Relaxed point defects in Sr3MoO6 (R-3)

Each is one defect in a periodic cell, named by the atoms that it adds and removes. Nearby atoms may have rearranged, and its site needn't be the most stable one. Unless it was free, the lattice is the bulk crystal's, which may come from another functional.

Ca in place of one Sr atom (CaMo6O36Sr17, charge +2), loosely relaxed in r2SCAN:
60
Lattice="4.909 -8.5026 0 -4.909 -8.5026 0 0 0 -11.4488" pbc="T T T"
Mo -4.851 -8.496 -11.443
O -0.953 -12.579 -10.688
O 1.702 -11.535 -10.591
O -0.524 -9.83 -10.599
O 0.681 -1.475 -10.351
O 3.459 -8.254 -10.277
O -3.873 -7.27 -10.294
Sr -2.366 -5.333 -10.017
Sr 1.048 -7.982 -9.918
Sr 1.63 -3.733 -9.916
Mo 0.081 -11.332 -9.579
Ca -0.794 -14.597 -9.521
Sr 3.485 -10.454 -9.092
Sr -2.39 -8.843 -9.102
O -0.845 -6.882 -8.759
O -0.471 -4.279 -8.751
O 0.614 -12.948 -8.617
O -1.515 -11.109 -8.482
O 1.077 -10.123 -8.451
O 1.833 -5.927 -8.544
O 2.937 -6.307 -7.609
Mo -0.139 -5.659 -7.481
O -3.395 -8.794 -6.75
O 3.983 -9.81 -6.697
O -1.675 -5.461 -6.483
O 0.486 -7.103 -6.441
O 0.853 -4.436 -6.422
Sr 0.768 -13.53 -6.304
Sr -2.376 -11.102 -6.24
Sr 1.521 -9.372 -6.176
Mo 0.087 -0.286 -5.504
Sr -1.565 -7.664 -5.215
Sr 2.356 -5.971 -5.202
Sr -1.004 -3.475 -5.106
O 1.515 -11.582 -5.04
O -0.611 -9.905 -4.995
O -0.992 -12.596 -4.921
O -4.074 -7.168 -4.867
O 3.354 -8.231 -4.752
O 0.673 -1.595 -4.444
Mo -0.001 -11.326 -3.818
O -0.983 -6.956 -2.97
O 1.592 -5.9 -2.915
O -0.572 -4.15 -2.872
O 1.005 -10.086 -2.765
O 0.616 -12.771 -2.72
O -1.521 -11.101 -2.692
Sr -3.382 -6.543 -2.389
Sr 2.482 -8.143 -2.315
Sr 0.973 -2.393 -2.101
Mo 0.004 -5.706 -1.83
Sr -1.506 -13.287 -1.511
Sr 2.448 -11.671 -1.455
Sr -0.89 -9.038 -1.455
O -0.548 -15.522 -1.095
O 3.962 -9.712 -1.094
O -3.327 -8.688 -1.145
O -1.639 -5.487 -0.862
O 0.624 -7.201 -0.792
O 1.002 -4.473 -0.725

Ca in place of one Sr atom (CaMo6O36Sr17, charge +4), loosely relaxed in r2SCAN:
60
Lattice="4.909 -8.5026 0 -4.909 -8.5026 0 0 0 -11.4488" pbc="T T T"
O -0.956 -12.542 -10.715
O 1.702 -11.559 -10.559
O -0.516 -9.824 -10.598
O -3.82 -7.292 -10.321
O 0.69 -1.465 -10.321
O 3.483 -8.26 -10.249
Sr -2.336 -5.346 -10.016
Sr 1.055 -8.009 -9.934
Sr 1.612 -3.702 -9.947
Ca -0.725 -14.591 -9.683
Mo 0.062 -11.311 -9.578
Sr 3.495 -10.458 -9.05
Sr -2.386 -8.819 -9.049
O -0.792 -6.871 -8.759
O -0.453 -4.292 -8.742
O 0.583 -12.971 -8.63
O 1.931 -5.906 -8.565
O -1.515 -11.127 -8.488
O 1.06 -10.137 -8.444
O 2.986 -6.248 -7.708
Mo -0.189 -5.644 -7.438
O 3.97 -9.782 -6.691
O -3.399 -8.772 -6.74
O 0.512 -7.09 -6.465
O -1.698 -5.463 -6.463
O 0.857 -4.441 -6.44
Sr 0.759 -13.544 -6.292
Sr -2.395 -11.081 -6.224
Sr 1.515 -9.378 -6.156
Mo 0.084 -0.271 -5.498
Sr -1.567 -7.678 -5.191
Sr 2.341 -5.961 -5.169
Sr -1.02 -3.447 -5.099
O 1.502 -11.591 -5.032
O -0.612 -9.91 -4.989
O -1.006 -12.6 -4.926
O 3.348 -8.199 -4.757
O -4.07 -7.164 -4.844
O 0.659 -1.594 -4.449
Mo -0.007 -11.331 -3.822
O -0.989 -6.968 -2.944
O 1.57 -5.908 -2.912
O -0.598 -4.176 -2.867
O 0.999 -10.09 -2.764
O 0.604 -12.77 -2.716
O -1.53 -11.109 -2.701
Sr -3.405 -6.539 -2.407
Sr 2.498 -8.155 -2.324
Sr 0.968 -2.412 -2.142
Mo -0.003 -5.727 -1.808
Sr -1.515 -13.281 -1.525
Sr -0.903 -9.056 -1.469
Sr 2.422 -11.67 -1.436
O -3.346 -8.708 -1.173
O 3.964 -9.722 -1.076
O -0.554 -15.517 -1.026
O -1.647 -5.479 -0.861
O 0.617 -7.207 -0.784
O 0.994 -4.485 -0.73
Mo -4.817 -8.536 -0.005

Ca in place of one Sr atom (CaMo6O36Sr17, charge +1, atomic moments summing to 0.9 μB), loosely relaxed in r2SCAN:
60
Lattice="4.909 -8.5026 0 -4.909 -8.5026 0 0 0 -11.4488" pbc="T T T"
Mo -4.851 -8.504 -11.447
O -0.951 -12.571 -10.707
O 1.711 -11.532 -10.586
O -0.521 -9.835 -10.608
O 0.681 -1.476 -10.368
O 3.462 -8.251 -10.283
O -3.866 -7.27 -10.322
Sr -2.319 -5.343 -9.958
Sr 1.027 -7.975 -9.903
Sr 1.635 -3.728 -9.91
Ca -0.775 -14.594 -9.551
Mo 0.089 -11.332 -9.583
Sr 3.489 -10.453 -9.079
Sr -2.386 -8.835 -9.093
O -0.877 -6.944 -8.777
O -0.448 -4.223 -8.758
O 0.611 -12.95 -8.633
O -1.505 -11.108 -8.481
O 1.885 -5.937 -8.543
O 1.079 -10.126 -8.449
O 3.018 -6.276 -7.603
Mo -0.045 -5.66 -7.508
O -3.422 -8.788 -6.75
O 3.957 -9.797 -6.696
O -1.691 -5.468 -6.504
O 0.506 -7.136 -6.418
O 0.887 -4.376 -6.361
Sr 0.794 -13.538 -6.325
Sr -2.386 -11.092 -6.231
Sr 1.507 -9.372 -6.167
Mo 0.068 -0.289 -5.493
Sr -1.57 -7.616 -5.263
Sr 2.342 -5.964 -5.21
Sr -1.013 -3.52 -5.141
O 1.499 -11.576 -5.032
O -0.624 -9.896 -4.972
O -0.987 -12.597 -4.913
O -4.104 -7.163 -4.857
O 3.333 -8.242 -4.73
O 0.664 -1.596 -4.442
Mo -0.005 -11.329 -3.827
O -0.993 -6.957 -2.966
O 1.586 -5.9 -2.907
O -0.586 -4.157 -2.866
O 0.613 -12.774 -2.707
O -1.534 -11.107 -2.683
O 1 -10.09 -2.749
Sr -3.392 -6.543 -2.389
Sr 2.475 -8.147 -2.316
Sr 0.963 -2.403 -2.111
Mo -0.01 -5.712 -1.829
Sr -1.511 -13.287 -1.52
Sr -0.903 -9.045 -1.459
Sr 2.439 -11.679 -1.447
O -3.339 -8.695 -1.172
O -0.56 -15.519 -1.097
O 3.954 -9.716 -1.104
O 0.618 -7.208 -0.792
O -1.642 -5.492 -0.847
O 0.997 -4.477 -0.72

Ca in place of one Sr atom (CaMo6O36Sr17, charge +3, atomic moments summing to 0.8 μB), loosely relaxed in r2SCAN:
60
Lattice="4.909 -8.5026 0 -4.909 -8.5026 0 0 0 -11.4488" pbc="T T T"
O -0.949 -12.541 -10.742
O 1.725 -11.542 -10.563
O -0.52 -9.837 -10.59
O -3.782 -7.301 -10.343
O 0.702 -1.485 -10.34
O 3.502 -8.26 -10.216
Sr 1.062 -8.053 -9.985
Sr -2.316 -5.336 -10.02
Sr 1.648 -3.686 -9.962
Ca -0.675 -14.592 -9.751
Mo 0.091 -11.34 -9.57
Sr 3.505 -10.456 -9.063
Sr -2.365 -8.84 -9.074
O -0.749 -6.877 -8.745
O -0.41 -4.298 -8.724
O 0.596 -12.998 -8.648
O -1.507 -11.141 -8.474
O 2 -5.936 -8.525
O 1.079 -10.131 -8.446
O 3.022 -6.236 -7.684
Mo -0.208 -5.65 -7.415
O 3.958 -9.769 -6.69
O -3.413 -8.746 -6.74
O -1.724 -5.464 -6.464
O 0.512 -7.079 -6.435
O 0.846 -4.447 -6.42
Sr 0.734 -13.521 -6.31
Sr -2.403 -11.076 -6.23
Sr 1.489 -9.384 -6.161
Mo 0.073 -0.255 -5.494
Sr -1.574 -7.682 -5.169
O 1.491 -11.587 -5.055
Sr 2.309 -5.944 -5.108
Sr -1.037 -3.435 -5.081
O -0.629 -9.906 -5.005
O -1.025 -12.601 -4.939
O 3.329 -8.184 -4.764
O -4.087 -7.148 -4.838
O 0.655 -1.577 -4.448
Mo -0.015 -11.328 -3.824
O -1.003 -6.966 -2.949
O 1.581 -5.905 -2.888
O -0.587 -4.167 -2.876
O 0.995 -10.09 -2.782
O 0.595 -12.77 -2.734
O -1.541 -11.101 -2.716
Sr -3.412 -6.54 -2.372
Sr 2.477 -8.144 -2.309
Sr 0.958 -2.421 -2.128
Mo -0.027 -5.716 -1.814
Sr -1.525 -13.282 -1.542
Sr -0.915 -9.056 -1.454
Sr 2.42 -11.68 -1.446
O -3.362 -8.718 -1.192
O 3.95 -9.72 -1.082
O -0.571 -15.508 -1.009
O -1.658 -5.487 -0.862
O 0.607 -7.22 -0.792
O 0.981 -4.486 -0.714
Mo -4.83 -8.542 -0.001

Ca in place of one Sr atom (CaMo16O96Sr47), relaxed in r2SCAN:
160
Lattice="9.818 5.6684 7.6325 -9.818 5.6684 7.6325 0 -11.3368 7.6325" pbc="T T T"
Mo -4.884 2.833 3.819
O -0.604 1.476 4.576
O -0.992 -1.298 4.654
O 1.617 -0.229 4.654
O 0.968 -4.437 4.944
O 3.36 3.052 4.939
O -4.322 1.382 4.956
Sr 2.464 -2.492 5.281
Sr -3.386 -0.887 5.28
Sr 0.917 3.366 5.258
Mo 0 -0.002 5.693
Sr -2.439 2.486 6.141
Sr -0.924 -3.377 6.158
Sr 3.382 0.884 6.158
O -3.356 -3.055 6.501
O 4.324 -1.384 6.505
O -0.957 4.432 6.503
O 0.613 -1.496 6.783
O -1.601 0.229 6.764
O 0.972 1.294 6.761
Mo 0.01 5.665 7.63
Mo -0.011 -11.293 7.666
O -1.002 -7.026 8.504
O 1.594 -5.908 8.481
O -0.625 -4.225 8.458
O -5.9 1.553 8.472
O 3.92 1.555 8.465
O -3.305 2.62 8.458
O 6.517 2.619 8.472
O -5.521 4.334 8.47
O 4.302 4.337 8.472
O 0.915 -10.055 8.821
O -4.318 -4.296 8.751
O 3.354 -2.625 8.758
O -3.941 -1.603 8.756
O 5.874 -1.601 8.759
O -9.234 4.237 8.769
O 0.597 4.216 8.762
O -1.544 5.885 8.757
O 8.282 5.967 8.823
Sr 2.447 -8.163 9.107
Sr -3.367 -6.58 9.102
Sr 0.918 -2.324 9.09
Sr -2.447 0.347 9.08
Sr 7.37 0.351 9.099
Sr 1.522 1.943 9.083
Sr -8.292 1.956 9.103
Sr -3.979 6.206 9.098
Sr 5.859 6.222 9.102
Mo -0.017 -5.714 9.544
Mo -4.905 2.835 9.533
Mo 4.911 2.836 9.536
Ca -0.905 -9.055 9.994
Sr 3.384 -4.791 9.981
Sr -2.464 -3.192 9.978
Sr -5.83 -0.539 9.977
Sr 3.982 -0.541 9.976
Sr -1.522 3.717 9.974
Sr 8.292 3.735 9.975
Sr -7.368 5.33 9.978
Sr 2.464 5.323 9.98
O 4.325 -7.052 10.319
O -0.965 -1.245 10.307
O -8.264 -0.215 10.318
O 1.548 -0.231 10.301
O -0.588 1.447 10.309
O 9.231 1.458 10.325
O -5.865 7.264 10.319
O 3.98 7.269 10.314
O -3.285 -8.727 10.366
O 0.564 -7.243 10.594
O -1.611 -5.459 10.608
O 0.982 -4.445 10.621
O -4.287 1.335 10.598
O 5.522 1.336 10.604
O 3.302 3.049 10.599
O -6.509 3.053 10.604
O -3.913 4.113 10.603
O 5.897 4.117 10.608
Mo -9.816 -0.001 11.446
Mo 0.001 -0.007 11.435
Mo -4.904 8.501 11.446
O -5.894 -4.12 12.288
O 3.923 -4.117 12.286
O -3.303 -3.05 12.287
O 6.518 -3.047 12.287
O -5.527 -1.338 12.289
O 4.291 -1.338 12.287
O -0.986 4.396 12.283
O 1.608 5.458 12.287
O -0.607 7.183 12.298
O -3.942 -7.261 12.587
O 5.88 -7.268 12.572
O -9.227 -1.454 12.574
O 0.59 -1.461 12.564
O -1.548 0.213 12.567
O 8.267 0.214 12.574
O 0.969 1.229 12.562
O -4.318 7.049 12.577
O 3.363 8.726 12.568
Sr -2.443 -5.318 12.918
Sr 7.366 -5.319 12.911
Sr -8.285 -3.716 12.911
Sr 1.531 -3.726 12.915
Sr -3.983 0.537 12.908
Sr 5.832 0.536 12.912
Sr 2.461 3.183 12.908
Sr -3.382 4.781 12.913
Sr 0.919 9.068 12.95
Mo -4.907 -2.835 13.356
Mo 4.911 -2.834 13.355
Mo 0.004 5.675 13.355
Sr -5.831 -6.205 13.799
Sr 3.991 -6.209 13.799
Sr 8.297 -1.951 13.807
Sr -1.521 -1.95 13.796
Sr -7.368 -0.353 13.804
Sr 2.449 -0.352 13.797
Sr -0.918 2.295 13.79
Sr 3.383 6.561 13.796
Sr -2.459 8.158 13.801
O 1.558 -5.892 14.131
O -0.58 -4.215 14.139
O 9.235 -4.212 14.127
O -5.87 1.593 14.138
O 3.942 1.598 14.133
O -3.353 2.613 14.135
O 4.319 4.286 14.138
O -8.258 -5.85 14.193
O -0.99 10.126 14.198
O -4.289 -4.332 14.422
O 5.53 -4.331 14.421
O -6.511 -2.623 14.424
O 3.307 -2.622 14.425
O -3.917 -1.552 14.42
O 5.899 -1.553 14.42
O 0.619 4.175 14.42
O -1.602 5.886 14.421
O 0.992 6.957 14.427
Mo -4.906 2.831 15.263
Mo 4.91 2.829 15.262
O -0.981 -1.287 16.108
O 1.611 -0.223 16.109
O -0.608 1.494 16.102
O 0.979 -4.434 16.388
O -4.318 1.378 16.393
O 3.361 3.046 16.395
Sr 2.471 -2.489 16.741
Sr -3.378 -0.891 16.73
Sr 0.928 3.372 16.729
Mo 0.006 -0.002 17.174
Sr -0.91 -3.376 17.617
Sr 3.395 0.877 17.612
Sr -2.454 2.487 17.612
O 4.35 -1.392 17.944
O -0.961 4.433 17.949
O -3.348 -3.054 17.954
O -1.599 0.215 18.24
O 0.997 1.28 18.238
O 0.621 -1.495 18.254
